Relaxed structures from a DFT study of Cl on O's site in amorphous Ga-Zn oxide (Ga:Zn = 1:2)

They can include metastable forms and reference structures, such as a clean host or a free molecule. Learned potentials proposed many of the starting structures, and made any amorphous part.

A periodic cell (ClGa24O83Zn48, charge -1), relaxed in HSE06:
156
Lattice="12.6149 0 0 0 12.6149 0 0 0 12.6149" pbc="T T T"
Ga 1.309 7.244 0.055
Zn 6.307 1.217 0.272
Zn 4.103 5.779 0.402
O 11.233 0.546 0.606
Zn 11.911 2.409 0.835
O 0.877 3.549 0.825
O 4.605 12.594 0.811
O 1.496 0.02 0.885
Zn 6.687 4.025 0.905
O 12.383 7.751 0.912
O 8.274 0.728 1.026
O 8.526 4.595 0.972
Zn 10.618 6.854 0.974
O 9.098 8.042 1.101
O 4.143 9.69 1.13
O 2.521 6.739 1.318
Ga 7.901 11.407 1.259
O 5.045 4.679 1.726
Zn 5.607 10.768 1.66
Ga 3.076 0.262 1.767
Zn 12.507 12.596 1.882
O 6.34 2.336 2.112
O 3.165 2.14 2.236
Zn 3.277 8.507 2.27
Ga 1.516 2.955 2.446
Ga 0.022 8.405 2.614
O 12.579 1.987 2.692
Ga 4.737 3.028 2.688
Ga 9.311 8.773 2.742
O 8.92 10.624 2.73
Zn 8.81 5.081 2.808
O 1.558 9.3 2.858
Zn 7.968 1.753 3.008
O 10.347 6.237 2.951
Zn 2.111 6.109 3.148
O 11.088 9.133 3.202
Zn 5.152 5.726 3.399
O 2.685 12.066 3.355
O 3.779 7.075 3.585
O 12.253 11.923 3.644
O 1.622 4.328 3.659
O 5.808 10.465 3.656
Zn 10.57 11.024 3.712
O 7.109 5.773 3.754
O 0.422 6.964 3.805
O 8.883 3.467 4.028
Zn 1.301 10.852 3.972
Zn 7.396 11.492 4.024
O 8.629 0.379 4.1
O 4.562 4.001 4.216
Zn 4.174 11.307 4.177
Zn 12.238 1.091 4.392
Ga 11.428 6.187 4.417
O 8.565 8.354 4.424
Cl 5.408 0.768 4.579
Ga 7.221 7.226 4.868
O 11.59 4.379 4.974
Ga 0.774 3.896 5.233
O 0.996 2.078 5.33
Zn 3.759 8.024 5.266
Ga 10.16 3.22 5.373
Zn 7.645 4.424 5.386
O 3.743 9.944 5.502
Zn 0.695 7.992 5.611
O 10.889 1.554 5.734
O 5.718 7.876 5.666
O 10.365 10.955 5.723
Zn 9.353 0.133 5.847
Zn 5.763 9.867 5.829
O 0.733 9.967 5.759
Zn 8.903 9.616 5.946
O 7.468 10.905 5.919
Ga 4.755 3.639 5.996
O 11.492 7.19 5.965
O 6.489 3.185 6.19
O 7.531 6.163 6.418
O 2.324 7.31 6.36
O 2.796 12.433 6.58
Zn 4.582 0.588 6.736
Ga 2.102 1.486 6.665
O 3.693 2.383 6.706
O 4.419 5.309 6.742
Ga 11.884 10.583 6.727
O 1.314 4.6 6.795
Zn 2.437 10.557 6.833
O 9.196 3.721 6.861
Ga 2.694 5.742 7.191
Zn 5.713 6.616 7.338
Zn 7.682 2.338 7.384
Zn 8.939 6.836 7.395
O 8.505 0.539 7.542
Zn 11.953 1.393 7.468
O 12.543 12.085 7.592
O 8.736 8.733 7.693
O 5.775 10.002 7.821
Zn 7.087 11.582 7.771
Zn 11.604 7.34 7.875
O 11.398 9.382 8.056
O 5.663 0.195 8.164
O 1.141 1.948 8.155
O 2.705 9.584 8.474
Zn 10.066 4.106 8.625
O 10.137 6.203 8.637
Zn 1.067 3.903 8.72
O 10.639 2 8.774
O 5.335 7.679 8.921
Zn 7.098 8.875 8.945
Ga 4.465 9.374 8.888
O 2.609 5.384 9.023
Ga 9.691 9.847 9.011
Ga 9.486 0.626 9.116
O 10.383 11.599 9.132
O 7.1 2.354 9.205
O 7.967 10.636 9.344
O 11.862 4.231 9.415
Ga 12.178 11.841 9.407
O 0.108 7.268 9.452
Ga 5.637 1.29 9.606
O 4.119 2.283 9.725
Zn 2.361 1.48 9.836
O 5.888 5.009 9.803
Zn 4.123 4.213 10.011
Zn 1.967 6.898 10.005
Zn 12.11 8.94 10.167
Zn 2.298 10.329 10.233
Zn 9.343 6.808 10.327
Zn 11.874 2.472 10.363
Ga 7.073 3.745 10.363
O 8.78 4.468 10.366
O 12.396 0.623 10.527
Zn 11.945 5.775 10.517
O 10.192 8.78 10.482
O 0.377 10.582 10.484
O 1.272 2.953 10.605
Zn 6.014 6.755 10.62
O 7.707 7.786 10.581
O 4.349 10.06 10.647
O 2.649 12.324 10.653
O 8.896 0.682 10.829
Zn 7.65 11.72 10.921
O 6.017 0.191 11.084
O 2.177 8.271 11.383
O 0.96 5.77 11.606
Zn 4.341 11.891 11.557
Zn 1.004 12.449 11.73
O 3.488 4.42 11.837
Ga 1.739 4.095 11.926
O 10.482 5.947 11.852
O 6.632 2.967 11.953
Zn 8.726 8.903 11.974
O 10.507 2.806 12.125
Ga 9.505 4.363 12.064
Zn 4.145 8.743 12.081
O 5.109 7.135 12.208
O 8.582 10.766 12.301
Ga 9.671 1.004 12.432

A periodic cell (Ga24O84Zn48), relaxed in r2SCAN:
156
Lattice="12.6149 0 0 0 12.6149 0 0 0 12.6149" pbc="T T T"
O 7.253 10.501 0.17
Zn 6.338 1.201 0.313
Zn 4.291 6.068 0.387
O 11.331 0.622 0.584
O 12.402 8.147 0.69
O 4.626 12.5 0.718
Zn 12.11 2.463 0.812
O 1.235 3.374 0.814
O 1.497 12.45 0.894
Zn 6.625 3.969 1.002
O 8.55 4.495 1.044
O 8.344 0.599 1.089
O 8.943 8.028 1.069
O 3.973 9.585 1.197
O 2.525 6.829 1.263
Zn 5.388 10.748 1.431
O 5.209 4.992 1.592
Ga 3.094 0.042 1.729
Ga 8.091 11.393 1.658
Zn 12.494 12.583 1.903
O 6.379 2.193 2.204
Zn 3.21 8.422 2.419
O 3.299 1.783 2.48
Ga 1.749 2.803 2.503
Ga 12.589 8.183 2.534
O 9.372 10.434 2.466
O 0.101 1.941 2.685
O 6.592 11.357 2.724
Zn 8.737 5.156 2.807
Ga 9.419 8.442 2.846
Zn 8.117 1.868 3.045
Zn 2.103 5.986 3.03
O 2.784 11.643 3.205
O 0.207 6.498 3.275
Ga 4.94 2.136 3.361
Zn 5.111 5.489 3.394
O 1.483 8.886 3.366
O 11.174 8.913 3.386
O 9.87 6.528 3.464
O 3.769 6.928 3.624
O 1.829 4.207 3.675
O 12.295 11.883 3.663
Zn 10.686 10.827 3.767
O 7.05 5.713 3.912
Zn 1.266 10.743 3.941
O 8.911 3.482 4.027
O 8.611 0.487 4.233
O 4.697 3.73 4.212
Zn 12.307 1.067 4.409
Ga 11.388 6.195 4.415
O 8.336 8.577 4.432
Zn 6.93 12.174 4.408
O 5.234 0.695 4.611
Zn 3.901 11.844 4.678
O 11.611 4.366 4.927
Ga 7.214 7.231 4.925
Ga 0.804 3.889 5.167
Zn 3.835 8.043 5.2
O 1.075 2.061 5.316
Ga 10.194 3.227 5.361
Zn 0.869 8.146 5.389
Zn 7.661 4.436 5.456
O 3.911 10.034 5.457
O 5.729 7.95 5.749
O 10.967 1.575 5.763
O 0.79 10.091 5.815
O 10.355 10.961 5.757
Zn 9.477 0.182 5.902
O 11.842 7.216 5.879
Zn 8.741 9.794 5.934
Ga 4.823 3.711 6.039
O 7.225 11.052 5.984
Zn 5.713 9.873 6.149
O 6.533 3.096 6.242
O 2.39 7.419 6.317
O 2.963 12.479 6.379
O 7.516 6.21 6.53
Zn 4.909 0.872 6.582
O 4.45 5.393 6.64
Ga 2.192 1.506 6.661
O 1.337 4.63 6.722
O 3.761 2.446 6.765
Zn 2.482 10.613 6.802
Ga 11.895 10.604 6.776
O 9.226 3.727 6.865
Ga 2.698 5.807 7.086
Zn 7.813 2.342 7.442
Zn 5.701 6.68 7.394
Zn 11.972 1.446 7.533
Zn 8.9 7.001 7.462
O 8.555 0.489 7.612
O 12.589 12.133 7.596
O 8.75 8.903 7.74
Zn 11.739 7.293 7.769
Zn 7.125 11.629 7.955
O 5.645 0.231 8.149
O 1.207 1.966 8.142
O 11.453 9.36 8.085
O 5.873 9.94 8.099
O 2.732 9.705 8.441
Zn 10.064 4.159 8.635
O 10.176 6.28 8.581
Zn 1.106 3.955 8.659
O 10.616 1.995 8.852
O 2.658 5.343 8.905
O 5 7.529 8.993
Ga 4.421 9.296 8.986
Zn 7.193 8.965 9.127
Ga 9.792 9.857 9.142
Ga 9.488 0.593 9.24
O 10.464 11.605 9.175
O 7.231 2.329 9.273
O 11.887 4.254 9.347
O 0.248 7.213 9.357
Ga 12.25 11.911 9.42
Ga 5.69 1.343 9.602
O 8.066 10.697 9.551
Zn 2.398 1.605 9.825
O 4.191 2.361 9.785
O 5.984 4.976 9.816
Zn 4.162 4.29 9.909
Zn 2.104 6.796 9.988
Zn 12.316 8.928 9.993
Zn 2.323 10.514 10.154
Zn 9.344 6.879 10.283
Zn 11.911 2.565 10.386
O 8.855 4.492 10.426
O 12.471 0.721 10.514
Ga 7.169 3.726 10.453
Zn 11.953 5.81 10.45
O 0.429 10.618 10.469
O 1.358 3.094 10.591
Zn 5.943 6.713 10.567
O 7.658 7.768 10.572
O 10.397 8.75 10.594
O 2.66 12.453 10.613
O 4.296 10.114 10.688
O 8.956 0.489 10.993
O 6.052 0.244 11.08
Zn 7.593 11.613 11.185
O 2.283 8.189 11.305
Zn 4.36 11.989 11.419
O 3.499 4.964 11.627
O 0.832 5.765 11.702
Zn 1.026 12.561 11.747
O 10.49 6.117 11.765
Ga 1.869 4.225 11.93
O 6.729 2.917 12.033
Zn 4.046 8.773 12.082
O 10.597 2.904 12.186
Ga 9.59 4.515 12.158
O 5.532 7.506 12.288
Ga 9.73 1.11 12.514
Zn 7.375 8.466 12.528
Ga 1.288 7.299 12.605
Zn 10.527 7.975 12.564
